Relaxed structures: P-3m1 CaZn2As2(0001) on R-3c Al2O3(01-12)

5 cells of CaZn2As2(0001) on 3 of Al2O3(01-12), with [1-100] along [20-2-1]; the film is strained by +3.5% and −4.8% in the plane and +0.8% along its normal. The learned potential PET-MAD placed the film on the substrate, for up to three pairs of terminations. DFT then relaxed up to 6 Å on each side of the interface, with the rest of the substrate held and the rest of the film rigid, and the same atoms of each slab alone.

The interface (60 Al, 40 As, 20 Ca, 90 O and 40 Zn atoms), relaxed in r2SCAN+rVV10:
250
Lattice="4.7491 5.1145 0 -9.4981 5.1145 0 0 0 57.6" pbc="T T F"
O -1.608 1.017 6.903
O -5.515 3.575 6.905
O -0.766 3.575 6.905
O -6.357 6.132 6.903
O -1.608 6.132 6.903
O -5.515 8.689 6.905
Al -0.135 0.123 7.312
Al -2.239 2.68 7.312
Al -4.884 5.237 7.312
Al -0.135 5.237 7.312
Al -6.988 7.795 7.312
Al -2.239 7.795 7.312
O 0.93 1.597 7.818
O -3.304 4.154 7.818
O 1.445 4.154 7.818
O -3.819 6.712 7.818
O 0.93 6.712 7.818
O -3.304 9.268 7.818
Al -4.731 3.032 8.594
Al 0.019 3.032 8.594
Al -7.141 5.589 8.593
Al -2.392 5.589 8.593
Al 2.357 5.589 8.593
Al -4.731 8.146 8.594
O -1.639 2.291 9.043
O -5.484 4.849 9.043
O -0.735 4.849 9.043
O 4.014 4.849 9.043
O -6.388 7.406 9.043
O -1.639 7.406 9.043
O -4.013 3.118 10.32
O 0.736 3.118 10.32
O -7.86 5.676 10.319
O -3.111 5.676 10.319
O 1.638 5.676 10.319
O -4.013 8.232 10.32
Al -2.373 2.348 10.705
Al -4.75 4.905 10.706
Al -0.001 4.905 10.706
Al -7.122 7.462 10.705
Al -2.373 7.463 10.705
Al -4.75 10.02 10.706
O -0.92 1.233 11.413
O -6.203 3.791 11.413
O -1.454 3.791 11.413
O 3.295 3.791 11.413
O -5.669 6.348 11.413
O -0.92 6.348 11.413
Al -4.749 2.676 12.121
Al 0 2.676 12.121
Al -7.124 5.233 12.121
Al -2.375 5.233 12.121
Al 2.375 5.233 12.121
Al -4.749 7.79 12.121
O -3.102 1.909 12.476
O 1.647 1.909 12.476
O -4.022 4.466 12.476
O 0.727 4.466 12.476
O -3.102 7.023 12.476
O -4.022 9.58 12.476
O -0.727 2.763 13.822
O -6.396 5.32 13.822
O -1.647 5.32 13.822
O 3.102 5.32 13.822
O -5.476 7.878 13.822
O -0.727 7.878 13.822
Al -2.374 1.996 14.177
Al -4.749 4.553 14.177
Al 0 4.553 14.177
Al -7.124 7.11 14.177
Al -2.374 7.11 14.177
Al -4.749 9.668 14.177
O -3.295 3.438 14.885
O 1.454 3.438 14.885
O -8.578 5.995 14.885
O -3.829 5.995 14.885
O 0.92 5.995 14.885
O -3.295 8.553 14.885
Al 0 2.323 15.593
Al -7.124 4.881 15.593
Al -2.374 4.881 15.593
Al 2.374 4.881 15.593
Al -4.749 7.438 15.593
Al 0 7.438 15.593
O -1.647 1.556 15.948
O -5.476 4.113 15.948
O -0.727 4.113 15.948
O -6.396 6.671 15.948
O -1.647 6.671 15.948
O -5.476 9.228 15.948
O -4.022 2.411 17.294
O 0.727 2.411 17.294
O -7.851 4.968 17.294
O -3.102 4.968 17.294
O 1.647 4.968 17.294
O -4.022 7.525 17.294
Al -2.375 1.643 17.649
Al -4.749 4.201 17.649
Al 0 4.201 17.649
Al -7.124 6.758 17.649
Al -2.374 6.758 17.649
Al -4.749 9.315 17.649
O -0.916 0.528 18.341
O -1.454 3.087 18.346
O -5.666 5.645 18.344
O -0.925 5.638 18.348
O -1.455 8.199 18.34
O -6.201 8.197 18.351
Al -7.126 4.526 19.045
Al 0.006 1.97 19.053
Al -2.366 4.523 19.076
Al 2.369 4.527 19.053
Al -4.755 7.083 19.078
Al -0.001 7.077 19.056
O -4.013 3.757 19.447
O 0.729 3.765 19.43
O -7.847 6.322 19.431
O 1.652 6.328 19.433
O -4.017 8.865 19.447
O -3.119 6.304 19.454
O -0.692 2.049 20.726
O -6.373 4.606 20.695
O 3.085 4.582 20.712
O -0.754 7.105 20.702
O -1.667 4.579 20.786
O -5.469 7.153 20.786
Al -2.329 1.303 21.135
Al -0.002 3.81 21.145
Al -7.123 6.413 21.146
Al -4.709 3.878 21.155
Al -2.41 6.367 21.168
Al -4.783 8.956 21.151
O -3.286 2.714 21.921
O 1.468 2.715 21.932
O -8.546 5.25 21.873
O 0.9 5.279 21.882
O -3.807 5.29 21.983
O -3.323 7.825 21.958
Al -7.018 4.158 22.377
Al -0.089 6.766 22.403
Al 2.391 4.267 22.501
Al -0.032 1.585 22.568
Al -2.287 4.168 22.617
Al -4.838 6.778 22.639
O -5.502 3.321 22.746
O 3.147 5.912 22.769
O -0.702 3.321 22.87
O -6.36 5.824 22.874
O -1.607 5.913 22.918
O -5.56 8.513 22.88
Zn -0.028 3.382 24.828
Zn -2.453 6.373 24.761
Zn -5.431 9.275 24.807
Zn -6.475 5.424 24.93
Zn -3.714 2.195 25.195
As 0.709 0.997 25.262
As 1.718 4.942 25.356
As -2.225 4.004 25.517
As -4.729 6.985 25.473
As -1.152 8.138 25.716
Ca -1.434 1.562 27.323
Ca 2.335 2.616 27.26
Ca -4.318 4.705 27.435
Ca -0.548 5.654 27.382
Ca -3.372 8.772 27.379
As 0.111 3.321 29.14
As 3.893 4.349 29.138
As -3.686 2.295 29.158
As -6.558 5.397 29.157
As -2.74 6.408 29.193
Zn 0.72 0.994 29.941
Zn -2.129 4.063 29.941
Zn 1.67 5.085 29.941
Zn -4.979 7.131 29.941
Zn -1.179 8.154 29.941
Zn -3.679 2.275 31.741
Zn 0.12 3.298 31.741
Zn 3.919 4.321 31.741
Zn -6.529 5.344 31.741
Zn -2.729 6.367 31.741
As 0.74 0.953 32.533
As -2.11 4.021 32.533
As 1.689 5.044 32.533
As -4.959 7.09 32.533
As -1.16 8.113 32.533
Ca -1.479 1.635 34.349
Ca 2.32 2.658 34.349
Ca -4.329 4.704 34.349
Ca -0.529 5.727 34.349
Ca -3.379 8.796 34.349
As -3.697 2.319 36.167
As 0.102 3.342 36.167
As 3.901 4.365 36.167
As -6.547 5.388 36.167
As -2.747 6.41 36.167
Zn 0.72 0.994 36.956
Zn -2.129 4.063 36.956
Zn 1.67 5.085 36.956
Zn -4.979 7.131 36.956
Zn -1.179 8.154 36.956
Zn -3.679 2.275 38.756
Zn 0.12 3.298 38.756
Zn 3.919 4.321 38.756
Zn -6.529 5.344 38.756
Zn -2.729 6.367 38.756
As 0.74 0.953 39.548
As -2.11 4.021 39.548
As 1.689 5.044 39.548
As -4.959 7.09 39.548
As -1.16 8.113 39.548
Ca -1.479 1.635 41.364
Ca 2.32 2.658 41.364
Ca -4.329 4.704 41.364
Ca -0.529 5.727 41.364
Ca -3.379 8.796 41.364
As -3.697 2.319 43.182
As 0.102 3.342 43.182
As 3.901 4.365 43.182
As -6.547 5.388 43.182
As -2.747 6.41 43.182
Zn 0.72 0.994 43.971
Zn -2.129 4.063 43.971
Zn 1.67 5.085 43.971
Zn -4.979 7.131 43.971
Zn -1.179 8.154 43.971
Zn -3.679 2.275 45.771
Zn 0.12 3.298 45.771
Zn 3.919 4.321 45.771
Zn -6.529 5.344 45.771
Zn -2.729 6.367 45.771
As 0.735 0.966 46.552
As -2.115 4.035 46.552
As 1.684 5.058 46.552
As -4.964 7.104 46.552
As -1.165 8.127 46.552
Ca -1.494 1.68 48.364
Ca 2.305 2.703 48.364
Ca -4.344 4.748 48.364
Ca -0.544 5.771 48.364
Ca -3.394 8.84 48.364
As -3.7 2.333 50.325
As 0.099 3.356 50.325
As 3.898 4.379 50.325
As -6.55 5.402 50.325
As -2.75 6.425 50.325
Zn 0.713 1.029 50.709
Zn -2.136 4.098 50.709
Zn 1.663 5.121 50.709
Zn -4.986 7.166 50.709
Zn -1.186 8.189 50.709

The strained slab of P-3m1 CaZn2As2(0001) alone (40 As, 20 Ca and 40 Zn atoms), relaxed in r2SCAN+rVV10:
100
Lattice="4.7491 5.1145 0 -9.4981 5.1145 0 0 0 40.32" pbc="T T F"
Zn -3.676 2.248 7.306
Zn 0.123 3.272 7.306
Zn 3.924 4.295 7.308
Zn -6.525 5.317 7.306
Zn -2.727 6.339 7.306
As 0.738 0.943 7.694
As -2.112 4.01 7.692
As 1.687 5.035 7.695
As -4.961 7.08 7.692
As -1.163 8.102 7.693
Ca -1.467 1.591 9.653
Ca 2.332 2.614 9.653
Ca -4.317 4.659 9.653
Ca -0.517 5.682 9.651
Ca -3.367 8.751 9.653
As -3.692 2.305 11.465
As 0.107 3.328 11.465
As 3.906 4.351 11.465
As -6.542 5.374 11.465
As -2.742 6.397 11.465
Zn 0.724 0.995 12.247
Zn -2.126 4.064 12.247
Zn 1.674 5.087 12.247
Zn -4.975 7.133 12.247
Zn -1.176 8.155 12.247
Zn -3.676 2.276 14.047
Zn 0.124 3.299 14.047
Zn 3.923 4.322 14.047
Zn -6.525 5.345 14.047
Zn -2.726 6.368 14.047
As 0.743 0.954 14.838
As -2.107 4.023 14.838
As 1.693 5.046 14.838
As -4.956 7.091 14.838
As -1.157 8.114 14.838
Ca -1.476 1.637 16.655
Ca 2.323 2.66 16.655
Ca -4.325 4.705 16.655
Ca -0.526 5.728 16.655
Ca -3.376 8.797 16.655
As -3.694 2.32 18.473
As 0.105 3.343 18.473
As 3.905 4.366 18.473
As -6.543 5.389 18.473
As -2.744 6.412 18.473
Zn 0.724 0.995 19.262
Zn -2.126 4.064 19.262
Zn 1.674 5.087 19.262
Zn -4.975 7.133 19.262
Zn -1.176 8.155 19.262
Zn -3.676 2.276 21.062
Zn 0.124 3.299 21.062
Zn 3.923 4.322 21.062
Zn -6.525 5.345 21.062
Zn -2.726 6.368 21.062
As 0.743 0.954 21.853
As -2.107 4.023 21.853
As 1.693 5.046 21.853
As -4.956 7.091 21.853
As -1.157 8.114 21.853
Ca -1.476 1.637 23.669
Ca 2.323 2.66 23.669
Ca -4.325 4.705 23.669
Ca -0.526 5.728 23.669
Ca -3.376 8.797 23.669
As -3.694 2.32 25.487
As 0.105 3.343 25.487
As 3.905 4.366 25.487
As -6.543 5.389 25.487
As -2.744 6.412 25.487
Zn 0.724 0.995 26.276
Zn -2.126 4.064 26.276
Zn 1.674 5.087 26.276
Zn -4.975 7.133 26.276
Zn -1.176 8.155 26.276
Zn -3.676 2.276 28.076
Zn 0.124 3.299 28.076
Zn 3.923 4.322 28.076
Zn -6.525 5.345 28.076
Zn -2.726 6.368 28.076
As 0.738 0.968 28.858
As -2.111 4.036 28.858
As 1.688 5.059 28.858
As -4.961 7.105 28.858
As -1.162 8.128 28.858
Ca -1.491 1.681 30.669
Ca 2.308 2.704 30.669
Ca -4.34 4.75 30.669
Ca -0.541 5.773 30.669
Ca -3.39 8.841 30.669
As -3.697 2.334 32.63
As 0.102 3.357 32.63
As 3.902 4.38 32.63
As -6.546 5.403 32.63
As -2.747 6.426 32.63
Zn 0.717 1.03 33.014
Zn -2.133 4.099 33.014
Zn 1.667 5.122 33.014
Zn -4.982 7.168 33.014
Zn -1.183 8.191 33.014
